Relaxed structures: C2/c Pd5B2(100) on R-3m Bi2GeTe4(0001)

4 cells of Pd5B2(100) on 7 of Bi2GeTe4(0001), with [02-1] along [41-50]; the film is strained by +4.7% and +0.0% in the plane and −1.8% along its normal. The learned potential PET-MAD placed the film on the substrate, for up to three pairs of terminations. DFT then relaxed up to 6 Å on each side of the interface, with the rest of the substrate held and the rest of the film rigid, and the same atoms of each slab alone.

The strained slab of C2/c Pd5B2(100) alone (32 B and 80 Pd atoms), relaxed in r2SCAN+rVV10:
112
Lattice="-2.1663 11.2564 0 -8.6652 -7.5043 0 0 0 25.6" pbc="T T F"
Pd -6.239 -4.608 7.266
Pd -2.244 -1.829 7.266
Pd -7.659 0.047 7.266
Pd -4.615 0.083 7.266
Pd -10.03 1.959 7.266
Pd -0.619 2.861 7.266
Pd -6.034 4.737 7.266
Pd -2.99 4.773 7.266
B -7.717 -6.009 7.672
B -9.577 -2.626 7.669
B -6.092 -1.319 7.672
B -2.537 0.188 7.669
B -7.952 2.064 7.669
B -4.468 3.371 7.672
B -6.327 6.755 7.669
B -2.843 8.061 7.673
Pd -4.671 -2.634 8.449
Pd -3.046 2.056 8.448
Pd -8.462 3.932 8.449
Pd -1.422 6.746 8.449
Pd -7.648 -2.473 8.45
Pd -0.608 0.341 8.451
Pd -6.023 2.217 8.45
Pd -4.399 6.907 8.451
Pd -7.632 -5.09 9.608
Pd -3.042 -0.584 9.605
Pd -6.008 -0.4 9.608
Pd -8.457 1.292 9.605
Pd -1.416 4.106 9.605
Pd -4.383 4.29 9.609
Pd -6.832 5.982 9.605
Pd -2.758 8.98 9.609
B -8.372 -3.335 10.924
B -4.705 -1.501 10.936
B -1.332 -0.521 10.924
B -10.12 0.375 10.938
B -6.748 1.355 10.924
B -3.08 3.189 10.937
B -8.495 5.065 10.937
B -5.123 6.045 10.924
Pd -6.178 -3.024 10.978
Pd -8.589 -1.227 10.973
Pd -1.548 1.587 10.974
Pd -4.554 1.666 10.977
Pd -9.969 3.543 10.978
Pd -6.964 3.463 10.974
Pd -2.929 6.356 10.977
Pd -5.339 8.153 10.974
Pd -7.766 -4.99 12.233
Pd -3.193 -0.573 12.23
Pd -6.141 -0.3 12.233
Pd -8.609 1.303 12.23
Pd -1.568 4.117 12.23
Pd -4.516 4.39 12.233
Pd -6.984 5.993 12.23
Pd -2.891 9.08 12.233
Pd -4.711 -2.562 13.414
Pd -7.707 -2.473 13.416
Pd -0.666 0.341 13.416
Pd -3.086 2.128 13.414
Pd -6.082 2.217 13.416
Pd -8.502 4.004 13.414
Pd -1.461 6.818 13.414
Pd -4.458 6.907 13.416
B -6.237 -4.061 13.689
B -7.985 -0.353 13.705
B -4.612 0.629 13.689
B -10.028 2.505 13.689
B -0.944 2.461 13.705
B -6.36 4.337 13.705
B -2.987 5.319 13.689
B -4.735 9.027 13.705
Pd -7.872 -4.863 14.92
Pd -3.358 -0.579 14.917
Pd -6.247 -0.173 14.92
Pd -8.774 1.297 14.917
Pd -1.734 4.111 14.917
Pd -4.622 4.517 14.92
Pd -7.149 5.987 14.917
Pd -2.998 9.207 14.92
Pd -6.085 -2.836 15.744
Pd -8.622 -1.402 15.74
Pd -1.582 1.412 15.74
Pd -4.46 1.854 15.744
Pd -6.998 3.288 15.74
Pd -9.876 3.73 15.744
Pd -2.835 6.544 15.744
Pd -5.373 7.978 15.74
B -8.622 -5.925 17.085
B -4.914 -3.981 17.084
B -6.997 -1.235 17.085
B -3.289 0.709 17.084
B -8.705 2.585 17.084
B -5.372 3.455 17.085
B -1.665 5.399 17.084
B -3.748 8.145 17.085
Pd -6.4 -5.448 17.336
Pd -8.881 -3.85 17.334
Pd -1.841 -1.036 17.334
Pd -4.775 -0.758 17.336
Pd -7.257 0.84 17.334
Pd -10.191 1.118 17.336
Pd -3.15 3.932 17.336
Pd -5.632 5.53 17.334
Pd -6.446 -2.771 18.349
Pd -8.949 -1.237 18.345
Pd -1.908 1.577 18.345
Pd -4.821 1.919 18.349
Pd -7.324 3.453 18.345
Pd -10.237 3.795 18.349
Pd -3.196 6.609 18.349
Pd -5.699 8.143 18.345
